Relaxed structures from a DFT study of Cl substituting for Mo at the coincidence interface of tetragonal MoSi2(110) with Si-terminated 3C-SiC(111)

They can include metastable forms and reference structures, such as a clean host or a free molecule. Learned potentials proposed many of the starting structures, and made any amorphous part.

A periodic cell (ClMo26Si54), relaxed in r2SCAN:
81
Lattice="9.6053 0 0 0 9.6053 0 4.8027 4.8027 11.7272" pbc="T T T"
Cl 9.609 9.604 0.831
Si 4.807 1.606 1.221
Si 1.726 1.717 1.204
Si 7.889 1.718 1.204
Si 1.614 4.799 1.221
Si 4.807 4.799 1.205
Si 8.001 4.799 1.221
Si 1.726 7.881 1.203
Si 7.889 7.881 1.204
Si 4.808 7.993 1.221
Si 9.611 3.181 2.528
Si 9.611 6.418 2.528
Si 3.189 9.602 2.528
Si 6.427 9.602 2.528
Si 3.23 3.222 2.564
Si 6.385 3.222 2.564
Si 3.23 6.377 2.563
Si 6.385 6.377 2.564
Si 9.611 9.602 2.912
Mo 1.615 1.607 3.847
Mo 4.808 1.602 3.841
Mo 8 1.607 3.847
Mo 1.61 4.799 3.841
Mo 8.005 4.799 3.841
Mo 1.615 7.992 3.847
Mo 4.808 7.997 3.841
Mo 8 7.992 3.847
Mo 4.808 4.8 3.851
Si 3.212 3.204 5.14
Si 6.403 3.204 5.14
Si 9.61 3.209 5.127
Si 3.212 6.395 5.14
Si 6.403 6.395 5.14
Si 9.61 6.39 5.127
Si 3.217 9.602 5.127
Si 6.398 9.602 5.127
Si 9.61 9.602 5.257
Si 4.808 4.799 6.483
Si 8.01 4.799 6.464
Si 11.211 4.799 6.464
Si 4.808 8.002 6.464
Si 7.997 7.988 6.472
Si 11.224 7.988 6.472
Si 4.808 11.202 6.464
Si 7.997 11.215 6.472
Si 11.224 11.215 6.472
Mo 9.61 3.196 7.738
Mo 9.61 6.402 7.738
Mo 3.205 9.602 7.738
Mo 6.41 9.602 7.738
Mo 3.209 3.2 7.756
Mo 6.406 3.201 7.757
Mo 3.209 6.398 7.757
Mo 6.407 6.398 7.756
Mo 9.61 9.602 7.756
Si 8.017 4.799 9.039
Si 11.203 4.799 9.039
Si 4.807 8.009 9.039
Si 7.995 7.986 9.039
Si 11.225 7.987 9.039
Si 4.808 11.195 9.039
Si 7.995 11.217 9.039
Si 11.226 11.217 9.039
Si 4.808 4.799 9.07
Si 9.61 6.417 10.347
Si 6.426 9.601 10.347
Si 12.795 9.602 10.347
Si 9.611 12.786 10.347
Si 6.376 6.367 10.398
Si 12.844 6.368 10.398
Si 9.611 9.601 10.351
Si 6.376 12.836 10.398
Si 12.845 12.837 10.398
Mo 8.054 4.799 11.646
Mo 11.165 4.799 11.646
Mo 4.808 8.047 11.646
Mo 8.031 8.022 11.645
Mo 11.19 8.022 11.645
Mo 4.808 11.158 11.646
Mo 8.031 11.181 11.645
Mo 11.19 11.181 11.645

A periodic cell (ClMo26Si54), relaxed in r2SCAN:
81
Lattice="9.6053 0 0 0 9.6053 0 4.8027 4.8027 11.7272" pbc="T T T"
Cl 9.581 8.642 0.399
Si 1.535 1.495 1.227
Si 4.779 1.529 1.237
Si 8.024 1.495 1.228
Si 1.582 4.683 1.228
Si 4.779 4.66 1.218
Si 7.976 4.683 1.228
Si 4.779 7.899 1.242
Si 1.841 7.83 1.323
Si 7.716 7.831 1.324
Si 3.162 3.084 2.562
Si 6.396 3.084 2.562
Si 9.582 3.116 2.57
Si 3.22 6.237 2.6
Si 6.338 6.237 2.6
Si 9.582 6.287 2.561
Si 3.189 9.555 2.575
Si 6.368 9.555 2.575
Si 9.581 9.629 2.694
Mo 1.577 7.905 3.829
Mo 7.981 7.905 3.829
Mo 4.779 4.691 3.863
Mo 7.982 4.708 3.854
Mo 11.182 4.708 3.854
Mo 4.779 7.899 3.856
Mo 1.594 11.131 3.89
Mo 4.779 11.114 3.863
Mo 7.964 11.131 3.89
Si 9.582 6.307 5.137
Si 3.178 9.503 5.146
Si 6.38 9.503 5.146
Si 3.176 3.103 5.154
Si 6.381 3.103 5.154
Si 9.582 3.119 5.154
Si 3.179 6.307 5.15
Si 6.379 6.307 5.15
Si 9.582 9.505 5.163
Si 4.779 4.699 6.487
Si 7.983 4.705 6.469
Si 11.18 4.705 6.469
Si 4.779 7.904 6.472
Si 7.975 7.898 6.473
Si 11.189 7.898 6.473
Si 4.779 11.099 6.473
Si 7.977 11.103 6.47
Si 11.186 11.103 6.47
Mo 9.582 6.305 7.749
Mo 3.18 6.296 7.758
Mo 6.378 6.296 7.758
Mo 3.176 9.492 7.753
Mo 6.382 9.492 7.753
Mo 9.582 9.491 7.758
Mo 6.39 12.702 7.753
Mo 9.582 12.7 7.751
Mo 12.773 12.702 7.753
Si 7.996 4.726 9.036
Si 11.167 4.726 9.035
Si 4.779 11.107 9.035
Si 7.998 11.072 9.024
Si 11.165 11.072 9.024
Si 4.779 4.696 9.057
Si 4.779 7.895 9.052
Si 7.956 7.876 9.056
Si 11.207 7.876 9.056
Si 6.516 12.663 10.283
Si 12.647 12.663 10.283
Si 6.32 6.236 10.425
Si 12.843 6.236 10.425
Si 9.582 6.318 10.375
Si 6.376 9.495 10.369
Si 9.582 9.462 10.377
Si 12.788 9.495 10.369
Si 9.582 12.692 10.358
Mo 4.779 11.069 11.615
Mo 4.779 7.909 11.667
Mo 7.98 7.9 11.67
Mo 11.182 7.9 11.669
Mo 7.991 11.088 11.668
Mo 11.172 11.088 11.668
Mo 8.014 14.311 11.667
Mo 11.149 14.311 11.667

A periodic cell (C36ClMo23Si84), relaxed in r2SCAN with the first 30 atoms held:
144
Lattice="9.0347 0 0 4.4959 7.8367 0 -0.4958 0.0552 24.0466" pbc="T T T"
Si 1.462 2.623 20.817
Si 4.448 2.596 20.824
Si 2.939 5.212 20.77
Si 4.48 7.847 20.835
Si 7.48 7.832 20.814
Si 10.461 7.825 20.773
Si 7.458 2.603 20.939
Si 5.952 5.205 20.933
Si 8.965 5.215 20.911
C 11.989 6.964 21.324
C 2.941 1.724 21.387
C 5.919 1.68 21.503
C 4.384 4.33 21.497
C 7.455 4.339 21.492
C 10.521 4.354 21.494
C 8.992 6.992 21.493
C 9.02 1.738 21.565
C 5.98 6.989 21.563
Si 11.907 6.914 23.203
Si 2.877 1.684 23.277
Si 9.576 2.962 23.502
Mo 2.838 4.301 23.549
Si 7.32 6.858 23.499
Mo 5.127 0.347 23.55
Mo 0.604 0.367 23.583
Si 7.329 1.659 23.645
Si 5.136 2.99 23.623
Si 5.071 5.556 23.643
Mo 7.377 4.29 23.733
Si 9.638 5.598 23.667
Si 2.217 0.953 1.692
Si 2.245 3.572 1.724
Si 4.493 7.504 1.701
Si 8.999 7.511 1.725
Si 6.733 0.93 1.758
Mo 4.482 2.265 1.77
Mo 9.009 2.269 1.799
Si 6.749 3.579 1.819
Si 4.446 4.883 1.759
Si 8.998 4.881 1.814
Mo 6.737 6.189 1.8
Mo 11.261 6.191 1.797
Mo 1.118 0.307 4.027
Mo 5.634 0.315 4.027
Si 3.38 1.62 3.992
Si 7.9 1.621 4
Si 5.609 2.912 4.008
Si 10.132 2.915 4.011
Mo 3.366 4.226 4.024
Mo 7.881 4.234 4.05
Si 5.631 5.544 4.012
Si 10.158 5.548 4.008
Si 7.865 6.838 4.009
Si 12.385 6.837 4.016
Si 2.238 0.956 6.249
Si 6.774 0.963 6.284
Mo 4.516 2.27 6.26
Mo 9.022 2.277 6.263
Si 2.257 3.589 6.252
Si 6.783 3.582 6.281
Si 4.49 4.878 6.268
Si 9.013 4.879 6.291
Mo 6.766 6.186 6.296
Mo 11.273 6.189 6.268
Si 4.498 7.506 6.268
Si 9.032 7.499 6.261
Si 10.129 2.906 8.426
Mo 1.126 0.311 8.512
Mo 5.672 0.31 8.504
Si 3.374 1.652 8.457
Si 5.673 2.925 8.505
Mo 3.365 4.223 8.503
Si 5.662 5.559 8.523
Si 7.901 6.846 8.534
Si 12.406 6.839 8.54
Si 7.977 1.643 8.646
Mo 7.916 4.226 8.612
Si 10.168 5.51 8.582
Si 2.509 0.838 10.621
Mo 4.529 2.286 10.6
Si 6.755 0.925 10.721
Si 4.72 4.925 10.676
Mo 11.293 6.152 10.724
Mo 6.75 6.297 10.783
Si 9.124 7.543 10.752
Si 6.885 3.384 10.944
Si 2.689 3.795 10.893
Si 8.935 5.12 10.928
Si 4.456 7.456 10.921
Cl 9.917 2.439 11.404
Si 4.419 2.57 13.124
Si 2.885 5.234 13.206
Si 5.984 5.276 13.224
Si 7.356 7.721 13.198
Si 10.461 7.791 13.23
Si 7.397 2.693 13.277
Si 8.927 5.162 13.289
Si 4.413 7.82 13.314
Si 1.389 2.579 13.533
C 2.917 1.674 13.844
C 4.432 4.343 13.801
C 5.933 1.717 13.859
C 8.884 1.738 13.949
C 10.451 4.333 13.949
C 8.93 6.938 13.851
C 11.944 6.956 13.943
C 7.427 4.377 13.996
C 5.888 6.964 14.002
Si 4.439 4.345 15.736
Si 2.934 1.707 15.767
Si 5.947 1.73 15.769
Si 8.923 1.731 15.845
Si 10.45 4.341 15.831
Si 7.436 4.356 15.842
Si 8.933 6.949 15.774
Si 5.92 6.956 15.845
Si 11.953 6.954 15.821
C 1.424 0.872 16.437
C 4.439 0.854 16.394
C 2.939 3.455 16.39
C 5.932 3.469 16.432
C 4.421 6.069 16.441
C 10.437 6.082 16.423
C 7.436 0.856 16.454
C 8.94 3.475 16.473
C 7.439 6.091 16.468
Si 1.442 0.869 18.315
Si 4.447 0.858 18.289
Si 7.459 0.861 18.332
Si 2.942 3.466 18.287
Si 5.947 3.473 18.34
Si 4.436 6.079 18.322
Si 10.445 6.079 18.307
Si 8.943 3.476 18.361
Si 7.445 6.076 18.354
C 1.429 2.61 18.942
C 4.443 2.595 18.936
C 2.924 5.205 18.9
C 4.447 7.833 18.946
C 7.443 7.821 18.939
C 10.444 7.822 18.906
C 7.448 2.584 19.008
C 5.928 5.216 19.002
C 8.959 5.218 18.998

A periodic cell (C36ClMo23Si84), relaxed in r2SCAN with the first 30 atoms held:
144
Lattice="9.0347 0 0 4.4959 7.8367 0 -0.4958 0.0552 24.0466" pbc="T T T"
Si 1.462 2.623 20.817
Si 4.448 2.596 20.824
Si 2.939 5.212 20.77
Si 4.48 7.847 20.835
Si 7.48 7.832 20.814
Si 10.461 7.825 20.773
Si 7.458 2.603 20.939
Si 5.952 5.205 20.933
Si 8.965 5.215 20.911
C 11.989 6.964 21.324
C 2.941 1.724 21.387
C 5.919 1.68 21.503
C 4.384 4.33 21.497
C 7.455 4.339 21.492
C 10.521 4.354 21.494
C 8.992 6.992 21.493
C 9.02 1.738 21.565
C 5.98 6.989 21.563
Si 11.907 6.914 23.203
Si 2.877 1.684 23.277
Si 9.576 2.962 23.502
Mo 2.838 4.301 23.549
Si 7.32 6.858 23.499
Mo 5.127 0.347 23.55
Mo 0.604 0.367 23.583
Si 7.329 1.659 23.645
Si 5.136 2.99 23.623
Si 5.071 5.556 23.643
Mo 7.377 4.29 23.733
Si 9.638 5.598 23.667
Si 2.211 0.949 1.695
Si 2.239 3.568 1.723
Si 4.489 7.501 1.7
Si 8.994 7.508 1.721
Si 6.729 0.927 1.76
Mo 4.476 2.261 1.77
Mo 9.002 2.266 1.801
Si 6.744 3.575 1.816
Si 4.44 4.878 1.759
Si 8.994 4.877 1.814
Mo 6.732 6.185 1.8
Mo 11.256 6.188 1.798
Mo 1.105 0.308 4.029
Mo 5.62 0.305 4.027
Si 3.366 1.612 3.996
Si 7.893 1.614 4.009
Si 5.594 2.902 4.002
Si 10.126 2.907 4.013
Mo 3.355 4.218 4.026
Si 5.622 5.54 4.008
Si 10.151 5.541 4.009
Si 7.857 6.833 4
Si 12.377 6.832 4.013
Mo 7.876 4.219 4.051
Si 2.224 0.94 6.266
Si 6.746 0.942 6.258
Mo 4.488 2.252 6.26
Mo 9.014 2.251 6.302
Si 2.243 3.575 6.273
Si 6.761 3.574 6.26
Si 4.474 4.87 6.253
Si 9 4.877 6.273
Mo 6.739 6.189 6.265
Mo 11.267 6.183 6.269
Si 4.493 7.493 6.279
Si 9.001 7.483 6.282
Si 5.652 5.542 8.435
Mo 5.641 0.293 8.496
Si 3.356 1.587 8.496
Si 7.882 1.615 8.539
Si 5.601 2.935 8.463
Si 10.117 2.911 8.54
Mo 3.379 4.224 8.506
Mo 7.89 4.229 8.508
Si 10.157 5.535 8.536
Mo 1.115 0.288 8.623
Si 7.821 6.784 8.621
Si 12.42 6.81 8.567
Mo 4.497 2.257 10.612
Si 6.734 3.288 10.633
Si 2.119 3.41 10.733
Mo 11.312 6.163 10.717
Si 9.063 7.501 10.675
Si 6.693 0.884 10.779
Mo 8.936 2.363 10.797
Si 2.321 0.787 10.922
Si 4.105 4.613 10.884
Si 9.089 4.951 10.852
Si 4.366 7.694 10.949
Cl 6.244 5.528 11.445
Si 4.458 2.574 13.146
Si 2.851 0.069 13.231
Si 1.37 2.606 13.236
Si 7.536 2.583 13.229
Si 8.926 5.201 13.229
Si 2.885 5.264 13.216
Si 10.484 7.79 13.202
Si 4.445 7.804 13.327
Si 5.957 5.223 13.562
C 5.989 1.72 13.838
C 8.903 6.983 13.777
C 2.924 1.785 13.886
C 4.414 4.34 13.871
C 10.439 4.353 13.89
C 8.979 1.7 13.993
C 7.467 4.316 13.955
C 5.945 6.971 14.009
C 11.964 6.965 13.96
Si 8.936 6.968 15.742
Si 5.976 1.73 15.758
Si 8.975 1.728 15.85
Si 2.938 1.752 15.762
Si 4.429 4.343 15.801
Si 7.47 4.329 15.838
Si 10.453 4.347 15.781
Si 11.966 6.966 15.827
Si 5.949 6.977 15.872
C 4.45 0.871 16.373
C 2.927 3.479 16.414
C 5.948 3.47 16.433
C 4.44 6.085 16.45
C 7.46 6.08 16.448
C 10.438 6.092 16.396
C 1.461 0.878 16.461
C 7.464 0.867 16.455
C 8.966 3.474 16.469
Si 1.458 0.872 18.326
Si 4.457 0.863 18.276
Si 7.47 0.866 18.331
Si 2.939 3.477 18.297
Si 5.957 3.473 18.345
Si 4.444 6.089 18.331
Si 7.458 6.074 18.349
Si 10.447 6.086 18.293
Si 8.955 3.479 18.359
C 1.434 2.613 18.947
C 4.446 2.601 18.931
C 2.928 5.216 18.898
C 7.457 7.819 18.936
C 10.451 7.827 18.899
C 7.458 2.588 19.008
C 5.937 5.219 18.998
C 8.969 5.22 18.994
C 4.457 7.839 18.95

A periodic cell (C36ClMo23Si84), relaxed in r2SCAN with the first 30 atoms held:
144
Lattice="9.0347 0 0 4.4959 7.8367 0 -0.4958 0.0552 24.0466" pbc="T T T"
Si 1.462 2.623 20.817
Si 4.448 2.596 20.824
Si 2.939 5.212 20.77
Si 4.48 7.847 20.835
Si 7.48 7.832 20.814
Si 10.461 7.825 20.773
Si 7.458 2.603 20.939
Si 5.952 5.205 20.933
Si 8.965 5.215 20.911
C 11.989 6.964 21.324
C 2.941 1.724 21.387
C 5.919 1.68 21.503
C 4.384 4.33 21.497
C 7.455 4.339 21.492
C 10.521 4.354 21.494
C 8.992 6.992 21.493
C 9.02 1.738 21.565
C 5.98 6.989 21.563
Si 11.907 6.914 23.203
Si 2.877 1.684 23.277
Si 9.576 2.962 23.502
Mo 2.838 4.301 23.549
Si 7.32 6.858 23.499
Mo 5.127 0.347 23.55
Mo 0.604 0.367 23.583
Si 7.329 1.659 23.645
Si 5.136 2.99 23.623
Si 5.071 5.556 23.643
Mo 7.377 4.29 23.733
Si 9.638 5.598 23.667
Si 2.209 0.954 1.69
Si 2.236 3.572 1.716
Si 4.484 7.505 1.693
Si 8.99 7.512 1.717
Si 6.726 0.932 1.754
Mo 4.473 2.265 1.762
Mo 8.999 2.27 1.794
Si 6.74 3.578 1.813
Si 4.437 4.883 1.751
Si 8.991 4.882 1.808
Mo 6.73 6.19 1.793
Mo 11.253 6.192 1.79
Mo 1.1 0.311 4.018
Mo 5.615 0.317 4.01
Si 3.362 1.621 3.985
Si 7.886 1.623 3.998
Si 5.591 2.912 3.999
Si 10.118 2.917 3.997
Mo 3.351 4.224 4.005
Mo 7.869 4.232 4.041
Si 5.615 5.546 3.99
Si 10.143 5.549 3.996
Si 7.851 6.84 3.996
Si 12.37 6.839 4.003
Si 2.205 0.957 6.248
Si 6.747 0.961 6.244
Si 2.226 3.583 6.229
Si 4.473 4.882 6.222
Mo 11.254 6.191 6.242
Si 9.003 7.498 6.245
Mo 4.488 2.268 6.255
Mo 9.004 2.268 6.261
Si 6.763 3.592 6.268
Si 8.998 4.885 6.285
Mo 6.736 6.197 6.256
Si 4.474 7.503 6.271
Mo 3.368 4.205 8.424
Mo 1.067 0.3 8.549
Mo 5.647 0.305 8.482
Si 3.35 1.592 8.466
Si 7.897 1.631 8.54
Si 5.65 2.914 8.481
Si 10.106 2.952 8.499
Mo 7.898 4.252 8.535
Si 5.601 5.574 8.477
Si 7.845 6.83 8.481
Si 12.343 6.804 8.527
Si 10.19 5.55 8.569
Mo 4.533 2.203 10.597
Si 2.35 3.291 10.619
Si 4.722 4.636 10.567
Si 9.015 7.402 10.602
Mo 6.632 6.114 10.735
Si 2.309 0.839 10.799
Si 6.764 0.821 10.779
Mo 9.155 2.382 10.771
Si 6.845 3.434 10.84
Si 8.85 4.995 10.96
Si 4.568 7.716 11.033
Cl 11.733 5.493 11.503
Si 4.443 2.577 13.126
Si 5.995 0.043 13.232
Si 1.37 2.571 13.21
Si 6.011 5.264 13.206
Si 7.379 7.77 13.232
Si 7.513 2.637 13.284
Si 8.973 5.185 13.297
Si 4.437 7.797 13.378
Si 2.933 5.211 13.576
C 2.921 1.714 13.823
C 8.963 6.97 13.817
C 5.976 1.767 13.883
C 4.486 4.333 13.866
C 8.955 1.708 13.991
C 10.458 4.299 13.967
C 7.471 4.357 13.958
C 5.933 6.947 14.01
C 11.941 6.976 13.999
Si 2.937 1.724 15.736
Si 5.972 1.743 15.783
Si 4.477 4.334 15.795
Si 7.465 4.345 15.825
Si 10.453 4.316 15.841
Si 8.954 6.959 15.766
Si 8.969 1.728 15.854
Si 5.948 6.955 15.854
Si 11.957 6.975 15.871
C 1.456 0.867 16.449
C 4.452 0.866 16.38
C 2.955 3.457 16.404
C 10.444 6.075 16.428
C 7.46 0.873 16.474
C 5.967 3.473 16.457
C 8.954 3.468 16.487
C 4.439 6.076 16.453
C 7.465 6.083 16.456
Si 1.459 0.868 18.318
Si 4.457 0.861 18.281
Si 7.472 0.866 18.344
Si 2.951 3.465 18.294
Si 4.447 6.083 18.333
Si 10.45 6.079 18.311
Si 5.965 3.474 18.356
Si 8.953 3.474 18.368
Si 7.459 6.073 18.35
C 1.438 2.608 18.945
C 4.455 2.596 18.937
C 2.933 5.206 18.901
C 7.457 7.818 18.938
C 10.452 7.824 18.905
C 7.46 2.585 19.021
C 5.939 5.219 19.005
C 8.968 5.216 19.002
C 4.459 7.836 18.951

A periodic cell (C36ClMo23Si84), relaxed in r2SCAN with the first 30 atoms held:
144
Lattice="9.0347 0 0 4.4959 7.8367 0 -0.4958 0.0552 24.0466" pbc="T T T"
Si 1.462 2.623 20.817
Si 4.448 2.596 20.824
Si 2.939 5.212 20.77
Si 4.48 7.847 20.835
Si 7.48 7.832 20.814
Si 10.461 7.825 20.773
Si 7.458 2.603 20.939
Si 5.952 5.205 20.933
Si 8.965 5.215 20.911
C 11.989 6.964 21.324
C 2.941 1.724 21.387
C 5.919 1.68 21.503
C 4.384 4.33 21.497
C 7.455 4.339 21.492
C 10.521 4.354 21.494
C 8.992 6.992 21.493
C 9.02 1.738 21.565
C 5.98 6.989 21.563
Si 11.907 6.914 23.203
Si 2.877 1.684 23.277
Si 9.576 2.962 23.502
Mo 2.838 4.301 23.549
Si 7.32 6.858 23.499
Mo 5.127 0.347 23.55
Mo 0.604 0.367 23.583
Si 7.329 1.659 23.645
Si 5.136 2.99 23.623
Si 5.071 5.556 23.643
Mo 7.377 4.29 23.733
Si 9.638 5.598 23.667
Si 2.205 0.897 1.693
Si 2.232 3.514 1.714
Si 4.481 7.449 1.694
Si 8.988 7.454 1.716
Si 6.724 0.873 1.752
Mo 4.467 2.207 1.762
Mo 8.993 2.214 1.797
Si 6.737 3.52 1.808
Si 4.433 4.824 1.752
Si 8.988 4.824 1.813
Mo 6.723 6.133 1.797
Mo 11.248 6.13 1.798
Mo 1.094 0.201 4.024
Mo 5.611 0.199 4.013
Si 3.35 1.509 3.976
Si 7.88 1.511 3.994
Si 5.578 2.797 4.003
Si 10.11 2.803 4.008
Mo 3.333 4.119 4.014
Mo 7.855 4.12 4.042
Si 5.604 5.434 3.986
Si 10.136 5.437 3.997
Si 7.843 6.731 4.001
Si 12.365 6.729 4.013
Si 6.736 0.799 6.244
Mo 4.473 2.1 6.231
Si 2.216 3.407 6.242
Si 4.452 4.712 6.228
Si 8.992 7.349 6.243
Si 2.217 0.805 6.289
Mo 8.992 2.102 6.268
Si 6.737 3.41 6.263
Si 8.971 4.709 6.261
Mo 6.722 6.036 6.256
Mo 11.243 6.036 6.278
Si 4.485 7.352 6.274
Si 5.553 2.687 8.42
Mo 3.316 4.007 8.443
Si 5.616 5.311 8.446
Si 7.842 6.629 8.437
Mo 5.633 0.11 8.504
Si 10.075 2.68 8.516
Mo 7.815 3.98 8.515
Si 10.101 5.295 8.508
Si 12.392 6.634 8.517
Mo 1.104 0.125 8.577
Si 7.861 1.424 8.57
Si 3.393 1.449 8.652
Si 4.45 4.883 10.536
Si 8.966 7.187 10.531
Mo 6.672 5.905 10.631
Mo 11.3 5.857 10.639
Si 2.015 3.369 10.68
Si 6.736 0.49 10.87
Si 2.368 0.638 10.921
Mo 8.941 2.052 10.901
Si 7.039 3.544 10.921
Si 4.496 7.301 10.912
Si 9.038 4.818 11.036
Cl 4.786 2.624 11.398
Si 2.916 0.179 13.235
Si 6.041 0.167 13.217
Si 2.92 5.387 13.166
Si 6.073 5.413 13.183
Si -0.011 0.129 13.303
Si 1.461 2.768 13.275
Si 7.55 2.76 13.326
Si 9.013 5.307 13.311
Si 4.531 2.776 13.518
C 4.502 4.548 13.843
C 8.978 7.118 13.774
C 2.991 1.906 13.911
C 12.001 7.11 13.913
C 6.037 1.877 13.97
C 9.033 1.861 13.982
C 7.503 4.483 13.977
C 10.522 4.474 13.957
C 5.986 7.115 13.958
Si 8.978 7.064 15.745
Si 2.977 1.847 15.811
Si 6.018 1.839 15.849
Si 7.491 4.446 15.834
Si 10.504 4.438 15.816
Si 4.489 4.483 15.789
Si 5.984 7.069 15.817
Si 11.999 7.07 15.796
Si 9.015 1.841 15.859
C 4.485 0.957 16.404
C 2.988 3.578 16.426
C 4.473 6.201 16.437
C 7.489 6.186 16.44
C 10.481 6.189 16.398
C 1.491 0.966 16.453
C 7.511 0.958 16.466
C 5.981 3.582 16.464
C 8.995 3.575 16.479
Si 1.478 0.926 18.325
Si 4.476 0.915 18.297
Si 7.497 0.92 18.341
Si 2.97 3.534 18.305
Si 7.475 6.133 18.341
Si 10.472 6.143 18.293
Si 4.465 6.15 18.324
Si 5.978 3.538 18.361
Si 8.974 3.536 18.362
C 4.469 2.649 18.942
C 1.455 2.663 18.945
C 2.95 5.269 18.898
C 7.472 7.869 18.94
C 10.474 7.877 18.904
C -0.018 0.053 18.954
C 7.476 2.638 19.012
C 5.953 5.277 19.003
C 8.986 5.273 18.991

A slab (C36ClMo23Si84, net moment 5.7 μB), relaxed in r2SCAN with the first 30 atoms held:
144
Lattice="9.0347 0 0 4.4959 7.8367 0 0 0 34.61" pbc="T T F"
Si 11.976 5.209 14.015
Si 10.463 7.821 14.015
Si 9.02 0.008 14.079
Si 4.449 2.593 14.068
Si 10.499 2.619 14.06
Si 7.482 7.828 14.06
Si 7.46 2.6 14.18
Si 5.953 5.201 14.18
Si 8.967 5.21 14.155
C 2.943 1.721 14.632
C 11.991 6.961 14.568
C 5.921 1.676 14.744
C 4.386 4.327 14.744
C 7.457 4.336 14.736
C 10.523 4.35 14.737
C 8.995 6.988 14.737
C 9.022 1.736 14.808
C 5.981 6.987 14.808
Si 11.908 6.913 16.448
Si 2.877 1.683 16.521
Si 9.576 2.962 16.745
Si 7.32 6.857 16.745
Mo 5.128 0.347 16.794
Mo 0.604 0.366 16.828
Mo 2.838 4.3 16.794
Si 7.329 1.659 16.888
Si 5.136 2.991 16.867
Si 5.072 5.556 16.888
Si 9.637 5.598 16.912
Mo 7.377 4.289 16.978
Cl 10.473 2.594 4.426
Si 4.472 2.602 6.506
Si 7.473 2.6 6.515
Si 10.485 2.598 6.501
Si 5.964 5.212 6.498
Si 8.971 5.214 6.509
Si 11.988 5.213 6.518
Si 7.466 7.817 6.501
Si 10.472 7.824 6.511
Si 13.48 7.82 6.51
C 2.952 1.732 7.106
C 5.972 1.728 7.141
C 8.992 1.734 7.126
C 4.461 4.341 7.135
C 7.469 4.34 7.133
C 10.479 4.326 7.121
C 5.958 6.954 7.127
C 8.968 6.951 7.135
C 11.977 6.953 7.141
Si 2.96 1.728 9.007
Si 5.973 1.731 9.039
Si 8.983 1.731 9.029
Si 4.462 4.341 9.037
Si 7.468 4.339 9.038
Si 10.475 4.335 9.026
Si 8.963 6.949 9.031
Si 5.959 6.953 9.028
Si 11.979 6.952 9.035
C 4.46 0.859 9.646
C 2.952 3.464 9.646
C 10.469 6.075 9.649
C 1.46 0.86 9.651
C 7.484 0.86 9.662
C 5.968 3.471 9.683
C 8.969 3.47 9.677
C 4.456 6.084 9.663
C 7.46 6.076 9.676
Si 1.461 0.862 11.541
Si 4.463 0.858 11.535
Si 2.951 3.468 11.535
Si 10.466 6.076 11.539
Si 7.484 0.86 11.558
Si 5.97 3.473 11.591
Si 8.961 3.473 11.582
Si 4.457 6.086 11.558
Si 7.458 6.068 11.582
C 11.979 5.208 12.139
C 10.465 7.821 12.138
C 4.458 2.597 12.178
C 7.468 2.581 12.242
C 10.475 2.604 12.175
C 5.942 5.217 12.242
C 8.975 5.214 12.226
C 7.457 7.814 12.176
C 13.499 7.834 12.183
Si 1.71 1.007 18.998
Si 10.774 3.626 19.025
Si 8.493 7.566 19.027
Si 13.023 7.559 19.004
Si 6.228 0.986 19.061
Mo 3.976 2.319 19.075
Mo 8.501 2.322 19.102
Si 6.242 3.632 19.12
Si 3.939 4.936 19.063
Si 8.491 4.934 19.116
Mo 6.23 6.243 19.1
Mo 10.752 6.244 19.102
Mo 0.603 0.36 21.335
Mo 5.116 0.366 21.343
Si 2.861 1.674 21.308
Si 7.387 1.676 21.325
Si 5.089 2.963 21.32
Si 9.617 2.967 21.327
Mo 2.846 4.278 21.343
Si 5.113 5.597 21.323
Si 9.641 5.6 21.315
Si 7.347 6.891 21.326
Si 11.87 6.892 21.324
Mo 7.362 4.286 21.356
Si 1.717 1.016 23.579
Si 6.245 1.017 23.603
Mo 3.981 2.322 23.595
Mo 8.501 2.323 23.586
Si 6.245 3.627 23.589
Si 10.755 3.628 23.605
Si 3.964 4.928 23.584
Si 8.491 4.928 23.589
Mo 6.231 6.242 23.612
Mo 10.75 6.242 23.596
Si 8.497 7.554 23.586
Si 13.01 7.557 23.583
Mo 0.599 0.367 25.835
Mo 7.367 4.279 25.835
Mo 5.138 0.375 25.853
Si 2.867 1.676 25.857
Si 7.415 1.694 25.913
Si 5.095 2.968 25.858
Si 9.586 2.951 25.912
Mo 2.827 4.27 25.853
Si 5.113 5.594 25.879
Si 9.634 5.597 25.86
Si 7.348 6.888 25.879
Si 11.864 6.887 25.857
Mo 3.981 2.322 28.015
Mo 6.232 6.239 28.019
Mo 10.75 6.242 28.015
Si 1.72 0.98 28.063
Si 6.213 1 28.116
Si 10.785 3.648 28.116
Si 6.246 3.66 28.062
Si 3.931 4.908 28.134
Si 8.461 4.944 28.063
Si 13.039 7.536 28.062
Si 8.531 7.572 28.134
